Relaxed surfaces of Al2TeO6 (P42/mnm)

Miller indices refer to the conventional cell with roughly a = 4.4 Å, c = 8.7 Å. A slab's termination, or an adsorbate's site, needn't be the most stable one. Unless it was free, the lattice is the bulk crystal's, which may come from another functional.

A (001) slab (8 Al, 24 O and 4 Te atoms), relaxed in r2SCAN:
36
Lattice="4.4552 0 0 0 4.4552 0 0 0 30.2764" pbc="T T F"
O 1.266 1.266 7.111
O 3.189 3.189 7.111
Al 0 0 7.421
Te 2.228 2.228 8.488
O 3.572 0.883 8.651
O 0.883 3.572 8.651
O 1.358 1.358 10.018
O 3.098 3.098 10.018
Al 0 0 10.102
O 3.58 0.875 11.504
Al 2.228 2.228 11.469
O 0.875 3.58 11.504
O 1.366 1.366 12.946
O 3.089 3.089 12.946
Te 0 0 12.973
O 3.58 0.875 14.431
Al 2.228 2.228 14.381
O 0.875 3.58 14.431
O 1.352 1.352 15.846
O 3.103 3.103 15.846
Al 0 0 15.895
O 3.593 0.862 17.331
Te 2.228 2.228 17.303
O 0.862 3.593 17.331
Al 0 0 18.807
O 1.353 1.353 18.772
O 3.102 3.102 18.772
Al 2.228 2.228 20.174
O 3.585 0.87 20.258
O 0.87 3.585 20.258
O 1.344 1.344 21.625
O 3.111 3.111 21.625
Te 0 0 21.788
Al 2.228 2.228 22.856
O 3.494 0.962 23.166
O 0.962 3.494 23.166

A (211) slab (24 Al, 72 O and 12 Te atoms), relaxed in r2SCAN:
108
Lattice="9.7957 0 0 4.0525 9.1005 0 0 0 26.911" pbc="T T F"
O 5.792 7.482 7.149
O 8.274 1.972 7.656
O 8.674 6.518 7.659
O 6.501 4.919 7.756
Al 7.367 3.533 8.254
Al 4.471 7.965 8.265
O 0.977 0.602 8.375
O 11.287 5.342 8.423
Te 6.977 6.661 8.395
Te 9.794 2.239 8.732
O 9.047 3.988 8.704
O 12.595 8.181 8.723
Al 9.711 5.75 9.001
O 4.025 4.097 9.061
O 7.577 8.543 9.052
O 1.789 2.692 9.154
Al 2.605 0.978 9.411
O 5.325 7.021 9.498
O 6.599 2.914 9.715
Al 2.347 4.58 9.713
O 4.317 1.525 9.825
O 10.122 7.412 9.752
O 7.846 5.93 9.981
Al 9.14 8.94 10.043
O 9.169 1.777 10.414
Te 11.868 7.845 10.45
O 6.858 0.442 10.511
Te 4.844 3.317 10.513
O 2.978 6.161 10.529
O 10.465 4.768 10.695
O 1.945 0.644 11.055
O 5.54 4.994 11.162
Al 4.657 6.664 11.201
Al 7.441 2.103 11.26
O 3.75 8.385 11.25
O 3.158 3.558 11.355
Al 7.241 5.544 11.727
O 8.588 8.585 11.711
O 8.097 3.83 11.751
Al 10.035 0.957 11.94
O 6.313 7.192 11.923
O 5.752 2.421 11.975
O 11.197 7.454 12.283
Te 9.83 4.383 12.425
O 10.694 2.655 12.459
O 8.891 6.061 12.523
Te 6.895 8.899 12.562
O 8.358 1.282 12.665
O 3.989 6.302 12.931
O 3.476 1.529 13.104
Al 2.605 3.208 13.125
O 11.513 4.886 13.216
Al 9.543 7.737 13.169
O 1.145 0.131 13.348
O 6.624 5.133 13.563
O 6.052 0.379 13.695
Al 12.075 6.628 13.741
Al 5.164 2.056 13.786
O 4.293 3.735 13.807
O 7.833 8.063 13.98
O 9.207 3.983 14.246
Te 4.927 5.466 14.349
O 12.726 8.304 14.388
Te 7.735 0.881 14.486
O 6.871 2.609 14.452
O 10.421 6.911 14.628
O 2.018 2.843 14.936
Al 7.53 4.308 14.971
O 5.509 7.173 14.988
O 9.468 1.434 15.16
O 3.234 5.78 15.2
Al 4.581 8.82 15.184
O 4.611 1.706 15.556
O 2.229 0.27 15.749
Al 10.124 3.161 15.651
O 8.072 5.98 15.661
Al 7.165 7.701 15.71
O 5.825 4.62 15.856
O 7.1 0.497 16.216
Te 2.926 1.947 16.398
O 10.707 4.822 16.4
O 8.844 8.204 16.382
O 8.396 3.487 16.496
Te 9.75 6.52 16.461
Al 2.682 5.424 16.868
O 3.976 8.434 16.93
O 3.453 3.739 17.086
Al 5.423 0.685 17.198
O 1.171 2.35 17.196
O 11.495 6.953 17.159
O 6.497 7.344 17.413
Al 5.164 4.286 17.5
O 5.981 2.572 17.757
O 3.744 1.167 17.85
O 4.245 5.822 17.859
Al 11.907 8.615 17.91
O 8.518 1.276 18.207
Te 7.772 3.025 18.179
O 9.022 6.184 18.188
O 6.792 4.663 18.536
Te 4.845 7.704 18.516
O 10.331 9.023 18.488
Al 7.351 6.4 18.646
Al 10.198 1.731 18.657
O 1.269 0.345 19.155
O 9.291 3.293 19.255
O 12.944 7.847 19.252
O 6.03 6.883 19.762

A (211) slab (24 Al, 72 O and 12 Te atoms), relaxed in r2SCAN:
108
Lattice="9.7957 0 0 4.0525 9.1005 0 0 0 27.5456" pbc="T T F"
O 12.677 8.34 7.106
O 3.716 4.03 7.465
O 6.619 3.058 8.139
O 10.121 7.643 8.079
O 4.425 1.485 8.158
Al 5.372 0.098 8.558
Al 2.431 4.571 8.601
Te 4.869 3.236 8.722
Te 11.916 7.963 8.664
O 3.024 6.209 8.857
O 7.047 0.635 8.994
O 10.517 4.583 8.991
O 5.52 5.098 9.396
O 1.932 0.661 9.496
Al 7.31 2.264 9.687
Al 4.587 6.681 9.731
O 3.796 8.384 9.678
O 3.255 3.547 9.825
O 8.1 3.875 10.045
O 8.632 8.612 10.047
O 6.348 7.174 10.164
Al 7.086 5.467 10.336
Al 10.131 0.859 10.427
O 5.698 2.516 10.426
O 11.219 7.456 10.604
Te 9.83 4.373 10.748
O 10.67 2.635 10.78
O 8.859 6.046 10.775
Te 6.923 8.934 10.849
O 8.428 1.385 10.981
O 3.994 6.271 11.386
Al 9.57 7.73 11.434
O 3.487 1.52 11.545
Al 2.606 3.176 11.511
O 11.506 4.885 11.526
O 1.196 0.065 11.804
O 6.563 5.106 12.026
O 6.087 0.383 12.073
Al 12.064 6.642 12.079
Al 5.162 2.073 12.153
O 4.249 3.723 12.298
O 7.843 8.037 12.284
O 9.168 3.993 12.593
O 12.719 8.329 12.741
Te 7.767 0.911 12.807
O 6.874 2.599 12.853
Te 4.86 5.436 12.882
O 10.402 6.918 12.923
O 1.935 2.832 13.24
O 5.504 7.163 13.413
O 9.468 1.434 13.51
Al 7.522 4.28 13.485
Al 4.615 8.829 13.52
O 3.145 5.808 13.619
O 4.624 1.637 13.927
O 8.097 6.011 14.035
Al 7.207 7.717 14.026
O 2.265 0.282 14.132
Al 10.044 3.166 14.061
O 5.834 4.613 14.306
O 7.163 0.527 14.623
Te 2.91 2.009 14.664
O 10.691 4.847 14.692
Te 9.798 6.535 14.738
O 8.899 8.217 14.804
O 8.397 3.452 14.952
O 3.52 3.723 15.248
O 3.979 8.509 15.262
Al 2.608 5.372 15.393
Al 5.501 0.803 15.466
O 1.207 2.339 15.519
O 11.478 7.062 15.473
O 6.573 7.38 15.742
O 6.059 2.56 16.019
Al 5.164 4.269 16.035
O 4.283 5.926 16.001
Al 12.048 8.816 16.112
O 3.775 1.174 16.16
O 9.137 6.06 16.564
Te 4.899 7.612 16.697
O 8.706 1.399 16.771
Te 7.735 3.073 16.798
O 6.895 4.81 16.765
O 10.398 9.09 16.941
O 11.868 4.93 17.119
Al 7.434 6.587 17.119
Al 10.479 1.978 17.21
O 1.422 0.272 17.382
O 9.465 3.57 17.501
O 12.985 7.933 17.499
O 4.515 3.899 17.721
Al 3.182 0.765 17.814
Al 10.255 5.182 17.858
O 8.026 8.162 17.868
O 5.837 6.785 18.05
O 2.25 2.347 18.15
O 7.048 2.863 18.555
O 10.519 6.811 18.552
O 4.745 1.237 18.688
Te 2.9 4.209 18.824
Al 5.338 2.874 18.944
Te 9.702 8.583 18.881
Al 12.193 7.347 18.988
O 10.946 4.388 19.406
O 3.344 5.96 19.388
O 11.497 8.903 19.466
O 4.054 3.416 20.08
O 8.94 8.206 20.44

A (301) slab (28 Al, 84 O and 14 Te atoms), relaxed in r2SCAN:
126
Lattice="4.4552 0 0 0 26.5484 0 0 0 26.7231" pbc="T T F"
O 0.568 6.654 7.156
O 0.716 9.542 7.594
O 3.505 3.743 8.127
Al 4.405 5.217 8.138
O 0.602 12.359 8.131
Te 0.089 8.008 8.394
O 1.622 1.823 8.514
O 0.692 15.181 8.547
Al 0.13 10.882 8.859
O 3.438 6.498 8.951
O 0.688 17.985 8.969
O 1.362 4.885 9.125
O 3.467 9.262 9.349
Al 0.124 13.563 9.283
O 0.634 20.843 9.414
Al 2.323 0.424 9.475
Te 2.333 3.227 9.549
O 3.258 25.522 9.481
O 1.341 7.7 9.743
Te 0.074 16.43 9.776
O 3.488 12.037 9.897
O 0.802 23.698 9.861
Al 0.142 19.353 10.128
O 3.321 1.724 10.248
O 1.318 10.486 10.219
Al 2.255 6.113 10.343
O 3.473 14.868 10.289
O 0.949 0.092 10.499
Al 0.171 22.088 10.521
O 3.2 4.533 10.733
O 1.316 13.39 10.695
O 3.459 17.729 10.714
Al 2.25 8.969 10.846
Te 4.411 24.974 10.903
O 1.005 2.99 10.977
O 1.336 16.197 11.149
O 3.493 20.568 11.143
Te 2.231 11.815 11.309
O 3.137 7.393 11.381
O 1.31 19.015 11.528
O 3.475 23.411 11.54
Al 0.087 1.369 11.582
O 0.92 5.848 11.579
Al 2.242 14.66 11.767
O 3.134 10.21 11.907
O 1.304 21.927 11.964
Al 0.075 4.228 12.09
O 3.571 26.331 12.082
O 0.914 8.723 12.162
Al 2.244 17.49 12.176
O 3.131 13.106 12.377
O 1.31 24.789 12.367
Te 2.245 20.36 12.548
O 3.664 2.673 12.674
Te 0.05 7.128 12.738
O 0.884 11.571 12.675
O 3.139 15.949 12.772
O 1.392 1.131 12.881
Al 2.221 23.244 12.942
O 0.9 14.404 13.101
O 3.136 18.782 13.198
O 3.628 5.511 13.261
Al 0.01 10.043 13.316
Al 2.237 26.042 13.407
O 1.4 4.025 13.462
O 0.909 17.302 13.525
O 3.128 21.68 13.622
O 3.619 8.405 13.843
Al 4.449 12.841 13.781
Te 2.277 2.408 13.985
O 1.436 6.863 14.049
O 0.911 20.135 13.951
O 3.112 24.513 14.048
Te 0.017 15.724 14.175
O 0.904 22.978 14.346
O 3.538 11.295 14.356
Al 0.016 18.594 14.548
O 3.142 0.813 14.561
Al 2.302 5.308 14.633
O 1.343 9.754 14.641
O 3.531 14.158 14.759
O 0.906 25.874 14.816
Al 0.015 21.424 14.956
O 3.147 3.688 15.144
Al 2.315 8.167 15.141
O 1.248 12.673 15.183
O 3.537 17.069 15.195
O 0.909 2.143 15.342
Te 0.004 24.27 15.414
O 1.265 15.516 15.58
O 3.564 19.887 15.574
O 3.233 6.546 15.746
Te 2.184 11.11 15.82
Al 0.023 0.567 15.877
O 0.972 5.003 15.99
O 1.231 18.355 16.009
O 3.543 22.694 16.029
O 3.176 9.444 16.224
Al 2.398 13.996 16.202
Al 0.027 3.423 16.38
O 1.245 21.217 16.434
O 1.093 7.812 16.475
O 3.545 25.599 16.504
Al 2.37 16.731 16.595
O 1.26 24.047 16.826
O 3.03 12.387 16.862
Te 2.301 19.655 16.948
O 3.568 1.836 16.981
Te 0.106 6.309 17.174
Al 0.095 9.112 17.248
O 1.031 10.563 17.242
O 2.861 15.242 17.309
O 1.24 0.274 17.375
Al 2.352 22.522 17.44
O 3.59 4.651 17.598
O 1.211 3.038 17.772
O 2.916 18.099 17.754
Al 2.358 25.202 17.864
O 3.85 7.713 18.209
O 2.92 20.903 18.176
Te 2.317 1.528 18.329
Al 2.177 4.319 18.585
O 1.278 5.793 18.596
O 2.83 23.726 18.592
O 2.943 26.542 19.13
O 2.796 2.882 19.567

A (310) slab (32 Al, 96 O and 16 Te atoms), relaxed in r2SCAN with the first 60 atoms held:
144
Lattice="8.724 0 0 0 14.0885 0 0 0 27.1892" pbc="T T F"
O 0 0.545 11.372
O 2.897 0.553 11.357
O 5.827 0.553 11.357
O 1.465 12.376 11.606
O 4.362 12.36 11.598
O 7.259 12.376 11.606
O 1.465 5.939 11.909
O 7.259 5.939 11.909
O 4.362 5.955 11.917
O 0 3.682 12.143
O 2.897 3.674 12.159
O 5.827 3.674 12.159
Al 1.44 0 12.462
Te 4.362 0 12.462
Al 7.284 0 12.462
Te 0 7.044 12.462
Al 2.922 7.044 12.462
Al 5.802 7.044 12.462
O 0 10.407 12.781
O 2.897 10.415 12.765
O 5.827 10.415 12.765
O 1.465 8.15 13.015
O 4.362 8.134 13.007
O 7.259 8.15 13.015
O 1.465 1.712 13.318
O 4.362 1.728 13.326
O 7.259 1.712 13.318
O 0 13.544 13.552
O 2.897 13.536 13.568
O 5.827 13.536 13.568
Te 0 2.818 13.871
Al 2.922 2.818 13.871
Al 5.802 2.818 13.871
Al 1.44 9.862 13.871
Te 4.362 9.862 13.871
Al 7.284 9.862 13.871
O 0 6.18 14.19
O 2.897 6.188 14.174
O 5.827 6.188 14.174
O 1.465 3.923 14.424
O 4.362 3.907 14.416
O 7.259 3.923 14.424
O 1.465 11.574 14.727
O 4.362 11.59 14.735
O 7.259 11.574 14.727
O 0 9.317 14.961
O 2.897 9.309 14.977
O 5.827 9.309 14.977
Al 1.44 5.635 15.28
Te 4.362 5.635 15.28
Al 7.284 5.635 15.28
Te 0 12.68 15.28
Al 2.922 12.68 15.28
Al 5.802 12.68 15.28
O 0 1.954 15.599
O 2.897 1.962 15.583
O 5.827 1.962 15.583
O 1.465 13.785 15.833
O 4.362 13.769 15.825
O 7.259 13.785 15.833
O 2.926 12.91 7.011
O 5.798 12.91 7.011
O 0 12.976 7.118
Al 1.404 12.826 8.113
Al 7.32 12.826 8.113
Te 4.362 12.757 8.177
O 0 8.717 8.548
O 2.928 8.765 8.487
O 5.796 8.765 8.487
O 4.362 0.429 8.928
O 1.595 0.377 8.961
O 7.129 0.377 8.961
O 0 12.124 9.324
O 2.916 12.089 9.304
O 5.808 12.089 9.304
Al 1.393 8.555 9.576
Al 7.331 8.555 9.576
Te 0 1.461 9.658
Te 4.362 8.516 9.652
Al 2.94 1.388 9.762
Al 5.784 1.388 9.762
O 2.922 4.796 9.928
O 5.802 4.796 9.928
O 4.362 2.477 10.032
O 0 4.712 9.959
O 1.555 2.537 10.13
O 7.169 2.537 10.13
O 1.49 10.172 10.498
O 4.362 10.202 10.516
O 7.234 10.172 10.498
O 2.897 7.844 10.733
O 5.827 7.844 10.733
O 0 7.875 10.751
Al 1.439 4.318 10.944
Al 7.285 4.318 10.944
Te 4.362 4.278 10.983
Te 0 11.273 11.028
Al 2.915 11.288 11.042
Al 5.809 11.288 11.042
O 4.362 7.333 16.24
O 1.467 7.316 16.255
O 7.257 7.316 16.255
O 0 5.117 16.372
O 2.882 5.105 16.395
O 5.842 5.105 16.395
Te 0 8.525 16.645
Al 2.955 8.532 16.607
Al 5.769 8.532 16.607
Al 1.447 1.397 16.666
Te 4.362 1.403 16.698
Al 7.277 1.397 16.666
O 0 11.797 16.985
O 2.901 11.782 16.995
O 5.823 11.782 16.995
O 4.362 9.397 17.333
O 1.492 9.432 17.385
O 7.232 9.432 17.385
O 1.461 3.068 17.637
O 4.362 3.078 17.611
O 7.263 3.068 17.637
O 2.874 0.842 17.787
O 5.85 0.842 17.787
O 0 0.85 17.753
Te 0 4.274 18.066
Al 2.974 4.357 18.102
Al 5.75 4.357 18.102
Te 4.362 11.261 18.232
Al 1.439 11.278 18.299
Al 7.285 11.278 18.299
O 4.362 5.119 18.811
O 1.436 5.184 18.834
O 7.288 5.184 18.834
O 1.468 12.979 19.133
O 4.362 12.996 19.069
O 7.256 12.979 19.133
O 0 10.709 19.16
O 2.905 10.676 19.227
O 5.819 10.676 19.227
Te 0 0.113 19.489
Al 2.972 0.169 19.509
Al 5.752 0.169 19.509
O 4.362 0.944 20.239
O 1.438 1.048 20.229
O 7.286 1.048 20.229

A (210) slab (24 Al, 72 O and 12 Te atoms), relaxed in r2SCAN with the first 48 atoms held:
108
Lattice="8.724 0 0 0 9.962 0 0 0 26.7819" pbc="T T F"
O 1.465 2.812 11.115
O 4.362 2.829 11.12
O 7.259 2.812 11.115
O 0 7.359 11.346
O 2.897 7.364 11.329
O 5.827 7.364 11.329
Te 0 3.985 11.506
Al 2.922 3.985 11.506
Al 5.802 3.985 11.506
O 0 0.611 11.665
O 2.897 0.605 11.682
O 5.827 0.605 11.682
O 4.362 5.141 11.891
O 1.465 5.158 11.897
O 7.259 5.158 11.897
Al 1.44 6.973 12.502
Te 4.362 6.973 12.502
Al 7.284 6.973 12.502
O 1.465 8.789 13.107
O 4.362 8.806 13.113
O 7.259 8.789 13.107
O 0 3.374 13.339
O 2.897 3.38 13.322
O 5.827 3.38 13.322
Te 0 0 13.498
Al 2.922 0 13.498
Al 5.802 0 13.498
O 0 6.588 13.658
O 2.897 6.583 13.675
O 5.827 6.583 13.675
O 1.465 1.173 13.889
O 4.362 1.156 13.883
O 7.259 1.173 13.889
Al 1.44 2.989 14.494
Te 4.362 2.989 14.494
Al 7.284 2.989 14.494
O 1.465 4.805 15.1
O 4.362 4.821 15.105
O 7.259 4.805 15.1
O 0 9.351 15.331
O 2.897 9.357 15.314
O 5.827 9.357 15.314
Te 0 5.977 15.491
Al 2.922 5.977 15.491
Al 5.802 5.977 15.491
O 0 2.603 15.65
O 2.897 2.598 15.667
O 5.827 2.598 15.667
O 1.437 0.846 6.966
O 7.287 0.846 6.966
O 4.362 0.923 6.962
O 2.906 5.409 7.317
O 5.818 5.409 7.317
O 0 5.374 7.385
Al 2.982 1.824 7.532
Al 5.741 1.824 7.532
Te 0 1.891 7.55
O 1.475 3.137 7.747
O 7.248 3.137 7.747
O 4.362 3.134 7.814
Al 1.437 4.959 8.317
Al 7.287 4.959 8.317
Te 4.362 4.979 8.389
O 1.485 6.919 8.967
O 7.238 6.919 8.967
O 4.362 6.952 9.015
O 2.878 1.378 9.347
O 5.846 1.378 9.347
O 0 1.381 9.377
Te 0 7.932 9.575
Al 2.953 7.921 9.61
Al 5.771 7.921 9.61
O 0 4.602 9.694
O 2.9 4.625 9.685
O 5.824 4.625 9.685
O 1.466 9.175 9.796
O 4.362 9.156 9.808
O 7.258 9.175 9.796
Al 1.441 1.044 10.538
Te 4.362 1.021 10.505
Al 7.283 1.044 10.538
O 4.362 7.088 15.829
O 1.479 7.124 15.853
O 7.245 7.124 15.853
Te 4.362 8.896 16.546
Al 1.432 8.859 16.61
Al 7.292 8.859 16.61
O 1.539 0.795 17.189
O 7.185 0.795 17.189
O 4.362 0.855 17.244
O 0 5.339 17.299
O 2.905 5.359 17.316
O 5.819 5.359 17.316
Al 2.945 1.987 17.364
Al 5.779 1.987 17.364
Te 0 1.948 17.454
O 0 8.584 17.624
O 2.925 8.522 17.665
O 5.799 8.522 17.665
O 1.555 3.084 18.027
O 7.169 3.084 18.027
O 4.362 3.043 18.059
Te 4.362 4.916 18.529
Al 1.396 4.879 18.597
Al 7.327 4.879 18.597
O 0 4.868 19.619
O 2.922 4.918 19.707
O 5.802 4.918 19.707
